Relaxed structures from a DFT study of B2 adsorbed on Ni/Si-terminated NiSi(111)

They can include metastable forms and reference structures, such as a clean host or a free molecule. Learned potentials proposed many of the starting structures, and made any amorphous part.

A slab (B2Ni42Si48), relaxed in rev-vdW-DF2 with the first 51 atoms held:
92
Lattice="12.2077 0 0 -3.6401 9.4845 0 0 0 22.5" pbc="T T F"
Si 10.925 0.632 6
Si 5.643 3.794 6
Si 0.36 6.955 6
Ni 10.224 2.833 6.214
Ni 4.942 5.995 6.214
Ni -0.341 9.156 6.214
Si 5.426 0.475 6.349
Si 0.144 3.637 6.349
Si 7.069 6.798 6.349
Si 1.746 1.488 6.425
Si 8.671 4.65 6.425
Si 3.389 7.811 6.425
Ni 3.874 2.291 6.56
Ni -1.409 5.453 6.56
Ni 5.516 8.614 6.56
Si 8.455 1.331 6.774
Si 3.172 4.492 6.774
Si -2.11 7.654 6.774
Ni 6.365 2.25 7.511
Ni 1.083 5.412 7.511
Ni 8.008 8.573 7.511
Ni -0.119 1.743 7.78
Ni 6.806 4.905 7.78
Ni 1.523 8.066 7.78
Si 9.998 2.662 8.517
Si 4.716 5.824 8.517
Si -0.567 8.985 8.517
Ni 2.372 1.702 8.731
Ni 9.297 4.863 8.731
Ni 4.015 8.025 8.731
Si 6.102 0.357 8.942
Si 4.499 2.505 8.866
Si 0.82 3.518 8.942
Si -0.783 5.667 8.866
Si 7.745 6.68 8.942
Si 6.142 8.828 8.866
Ni 8.229 1.16 9.077
Ni 2.947 4.321 9.077
Ni -2.336 7.483 9.077
Si 0.603 0.2 9.291
Si 7.528 3.361 9.291
Si 2.246 6.522 9.291
Ni 10.721 1.119 10.028
Ni 5.438 4.28 10.028
Ni 0.156 7.441 10.028
Ni 4.236 0.612 10.297
Ni -1.046 3.773 10.297
Ni 5.879 6.934 10.297
Si 2.147 1.531 11.033
Si 9.072 4.692 11.033
Si 3.789 7.854 11.033
Ni 6.714 0.577 11.225
Ni 1.438 3.723 11.226
Ni 8.365 6.884 11.265
Si 8.869 1.37 11.426
Si 3.568 4.499 11.406
Si -1.695 7.666 11.422
Si 6.837 8.708 11.415
Si 5.163 2.381 11.496
Ni 7.313 3.154 11.547
Si -0.093 5.529 11.5
Ni 0.396 0.009 11.57
Ni 2.039 6.358 11.611
Si -0.327 2.232 11.802
Si 6.609 5.37 11.821
Si 1.327 8.56 11.795
Ni 4.503 6.272 12.484
Ni -0.778 9.477 12.534
Ni 9.687 3.113 12.731
Ni 4.944 8.909 12.67
Ni 3.282 2.616 12.87
Ni -1.971 5.766 12.866
Si 6.515 0.471 13.597
Si 1.249 3.406 13.62
Si 8.19 6.576 13.647
Ni 7.419 8.774 13.632
Ni 0.471 5.708 13.739
Ni 5.706 2.622 13.754
Si 0.965 0.039 13.937
Si 7.772 3.582 13.863
Ni -0.498 1.844 13.993
Si 4.161 4.43 14.04
Si 2.636 6.313 14.044
Si -0.992 7.582 14.02
Ni 1.248 8.23 14.005
Si 9.584 1.098 14.118
Ni 6.291 5.237 14.063
Si 4.13 0.947 14.299
Si -1.041 4.09 14.286
Si 5.606 7.424 14.339
B 3.498 8.131 14.493
B 4.537 9.359 14.738

A slab (B2Ni42Si48), relaxed in rev-vdW-DF2 with the first 51 atoms held:
92
Lattice="12.2077 0 0 -3.6401 9.4845 0 0 0 22.5" pbc="T T F"
Si 10.925 0.632 6
Si 5.643 3.794 6
Si 0.36 6.955 6
Ni 10.224 2.833 6.214
Ni 4.942 5.995 6.214
Ni -0.341 9.156 6.214
Si 5.426 0.475 6.349
Si 0.144 3.637 6.349
Si 7.069 6.798 6.349
Si 1.746 1.488 6.425
Si 8.671 4.65 6.425
Si 3.389 7.811 6.425
Ni 3.874 2.291 6.56
Ni -1.409 5.453 6.56
Ni 5.516 8.614 6.56
Si 8.455 1.331 6.774
Si 3.172 4.492 6.774
Si -2.11 7.654 6.774
Ni 6.365 2.25 7.511
Ni 1.083 5.412 7.511
Ni 8.008 8.573 7.511
Ni -0.119 1.743 7.78
Ni 6.806 4.905 7.78
Ni 1.523 8.066 7.78
Si 9.998 2.662 8.517
Si 4.716 5.824 8.517
Si -0.567 8.985 8.517
Ni 2.372 1.702 8.731
Ni 9.297 4.863 8.731
Ni 4.015 8.025 8.731
Si 6.102 0.357 8.942
Si 4.499 2.505 8.866
Si 0.82 3.518 8.942
Si -0.783 5.667 8.866
Si 7.745 6.68 8.942
Si 6.142 8.828 8.866
Ni 8.229 1.16 9.077
Ni 2.947 4.321 9.077
Ni -2.336 7.483 9.077
Si 0.603 0.2 9.291
Si 7.528 3.361 9.291
Si 2.246 6.522 9.291
Ni 10.721 1.119 10.028
Ni 5.438 4.28 10.028
Ni 0.156 7.441 10.028
Ni 4.236 0.612 10.297
Ni -1.046 3.773 10.297
Ni 5.879 6.934 10.297
Si 2.147 1.531 11.033
Si 9.072 4.692 11.033
Si 3.789 7.854 11.033
Ni 6.72 0.561 11.227
Ni 8.357 6.899 11.224
Ni 1.439 3.723 11.266
Si 8.851 1.338 11.407
Si 3.587 4.504 11.422
Si -0.088 5.547 11.414
Si -1.696 7.693 11.426
Si 5.19 2.368 11.499
Si 6.806 8.704 11.496
Ni -3.252 9.476 11.547
Ni 7.321 3.196 11.611
Ni 2.039 6.332 11.569
Si -0.316 2.209 11.822
Si 6.61 5.399 11.796
Si 1.316 8.555 11.802
Ni 9.786 3.111 12.484
Ni 4.505 6.315 12.534
Ni -1.981 5.747 12.671
Ni -0.878 9.435 12.732
Ni 3.312 2.603 12.866
Ni 4.925 8.939 12.87
Si 6.533 0.244 13.62
Si 1.266 3.413 13.648
Ni 0.496 5.611 13.63
Si 8.159 6.794 13.597
Ni 5.755 2.546 13.738
Ni 7.349 8.944 13.755
Si 0.846 0.42 13.863
Si 2.609 6.361 13.936
Si 9.444 1.268 14.04
Si 7.92 3.152 14.043
Si 4.292 4.42 14.02
Ni 6.531 5.068 14.006
Ni 1.145 8.165 13.992
Ni -0.634 2.076 14.063
Si -0.98 7.419 14.119
Si 4.243 0.928 14.285
Si -1.316 4.263 14.339
Si 5.773 7.269 14.299
B 8.779 4.971 14.494
B 9.821 6.196 14.739

A slab (B2Ni42Si48), relaxed in rev-vdW-DF2 with the first 51 atoms held:
92
Lattice="12.2077 0 0 -3.6401 9.4845 0 0 0 22.5" pbc="T T F"
Si 10.925 0.632 6
Si 5.643 3.794 6
Si 0.36 6.955 6
Ni 10.224 2.833 6.214
Ni 4.942 5.995 6.214
Ni -0.341 9.156 6.214
Si 5.426 0.475 6.349
Si 0.144 3.637 6.349
Si 7.069 6.798 6.349
Si 1.746 1.488 6.425
Si 8.671 4.65 6.425
Si 3.389 7.811 6.425
Ni 3.874 2.291 6.56
Ni -1.409 5.453 6.56
Ni 5.516 8.614 6.56
Si 8.455 1.331 6.774
Si 3.172 4.492 6.774
Si -2.11 7.654 6.774
Ni 6.365 2.25 7.511
Ni 1.083 5.412 7.511
Ni 8.008 8.573 7.511
Ni -0.119 1.743 7.78
Ni 6.806 4.905 7.78
Ni 1.523 8.066 7.78
Si 9.998 2.662 8.517
Si 4.716 5.824 8.517
Si -0.567 8.985 8.517
Ni 2.372 1.702 8.731
Ni 9.297 4.863 8.731
Ni 4.015 8.025 8.731
Si 6.102 0.357 8.942
Si 4.499 2.505 8.866
Si 0.82 3.518 8.942
Si -0.783 5.667 8.866
Si 7.745 6.68 8.942
Si 6.142 8.828 8.866
Ni 8.229 1.16 9.077
Ni 2.947 4.321 9.077
Ni -2.336 7.483 9.077
Si 0.603 0.2 9.291
Si 7.528 3.361 9.291
Si 2.246 6.522 9.291
Ni 10.721 1.119 10.028
Ni 5.438 4.28 10.028
Ni 0.156 7.441 10.028
Ni 4.236 0.612 10.297
Ni -1.046 3.773 10.297
Ni 5.879 6.934 10.297
Si 2.147 1.531 11.033
Si 9.072 4.692 11.033
Si 3.789 7.854 11.033
Ni 1.454 3.729 11.219
Ni 8.36 6.881 11.237
Ni 6.702 0.547 11.274
Si 8.85 1.347 11.407
Si 3.595 4.533 11.431
Si -1.705 7.66 11.399
Si 5.16 2.378 11.48
Si -0.098 5.528 11.479
Si 6.825 8.696 11.454
Ni 0.387 0.003 11.581
Ni 7.302 3.168 11.587
Ni 2.037 6.333 11.594
Si -0.301 2.227 11.779
Si 6.602 5.383 11.786
Si 1.291 8.539 11.825
Ni 9.787 3.13 12.525
Ni -0.808 9.457 12.548
Ni 4.509 6.341 12.598
Ni 3.285 2.645 12.844
Ni -1.984 5.749 12.839
Ni 4.94 8.931 12.799
Si 1.254 3.417 13.611
Si 8.203 6.564 13.61
Si 6.541 0.303 13.687
Ni 5.727 2.491 13.731
Ni 0.415 5.665 13.72
Ni 7.381 8.816 13.673
Si 0.927 0.068 13.94
Si 7.884 3.154 13.946
Si 9.529 1.237 14.009
Ni -0.497 1.85 13.97
Si 4.238 4.408 14.04
Ni 6.455 4.994 13.98
Si 2.561 6.268 13.986
Si -1.191 7.556 14.015
Ni 0.944 8.278 14.051
Si -1.102 4.045 14.25
Si 4.084 1.002 14.285
Si 5.971 7.207 14.424
B 4.139 7.872 14.425
B 2.651 8.104 14.883

A slab (B2Ni42Si48), relaxed in rev-vdW-DF2 with the first 51 atoms held:
92
Lattice="12.2077 0 0 -3.6401 9.4845 0 0 0 22.5" pbc="T T F"
Si 10.925 0.632 6
Si 5.643 3.794 6
Si 0.36 6.955 6
Ni 10.224 2.833 6.214
Ni 4.942 5.995 6.214
Ni -0.341 9.156 6.214
Si 5.426 0.475 6.349
Si 0.144 3.637 6.349
Si 7.069 6.798 6.349
Si 1.746 1.488 6.425
Si 8.671 4.65 6.425
Si 3.389 7.811 6.425
Ni 3.874 2.291 6.56
Ni -1.409 5.453 6.56
Ni 5.516 8.614 6.56
Si 8.455 1.331 6.774
Si 3.172 4.492 6.774
Si -2.11 7.654 6.774
Ni 6.365 2.25 7.511
Ni 1.083 5.412 7.511
Ni 8.008 8.573 7.511
Ni -0.119 1.743 7.78
Ni 6.806 4.905 7.78
Ni 1.523 8.066 7.78
Si 9.998 2.662 8.517
Si 4.716 5.824 8.517
Si -0.567 8.985 8.517
Ni 2.372 1.702 8.731
Ni 9.297 4.863 8.731
Ni 4.015 8.025 8.731
Si 6.102 0.357 8.942
Si 4.499 2.505 8.866
Si 0.82 3.518 8.942
Si -0.783 5.667 8.866
Si 7.745 6.68 8.942
Si 6.142 8.828 8.866
Ni 8.229 1.16 9.077
Ni 2.947 4.321 9.077
Ni -2.336 7.483 9.077
Si 0.603 0.2 9.291
Si 7.528 3.361 9.291
Si 2.246 6.522 9.291
Ni 10.721 1.119 10.028
Ni 5.438 4.28 10.028
Ni 0.156 7.441 10.028
Ni 4.236 0.612 10.297
Ni -1.046 3.773 10.297
Ni 5.879 6.934 10.297
Si 2.147 1.531 11.033
Si 9.072 4.692 11.033
Si 3.789 7.854 11.033
Ni 6.725 0.55 11.229
Ni 8.383 6.873 11.227
Ni 1.437 3.725 11.268
Si 8.848 1.321 11.414
Si 3.58 4.498 11.419
Si -1.692 7.672 11.424
Si 5.175 2.361 11.488
Si -0.103 5.548 11.46
Si 6.816 8.681 11.472
Ni -3.252 9.468 11.549
Ni 7.308 3.16 11.587
Ni 2.03 6.339 11.6
Si -0.296 2.212 11.807
Si 6.614 5.385 11.773
Si 1.319 8.553 11.789
Ni 9.778 3.128 12.5
Ni 4.523 6.291 12.508
Ni -0.791 9.48 12.545
Ni 3.329 2.595 12.88
Ni -1.964 5.752 12.882
Ni 4.96 8.864 12.895
Si 6.554 0.219 13.62
Si 8.238 6.581 13.583
Si 1.303 3.385 13.654
Ni 0.53 5.663 13.691
Ni 7.438 8.779 13.713
Ni 5.698 2.455 13.766
Si 0.953 0.178 13.896
Si 9.557 1.058 13.993
Si 7.798 2.94 13.991
Si 4.327 4.406 14.031
Ni 6.604 4.926 13.97
Si 2.677 6.333 13.964
Si -1.004 7.597 14.014
Ni 1.206 8.132 13.977
Ni -0.584 1.967 14.057
B 9.072 4.53 14.074
Si 4.185 0.836 14.299
Si 5.859 7.119 14.29
Si -0.986 4.243 14.39
B 9.721 2.973 14.663
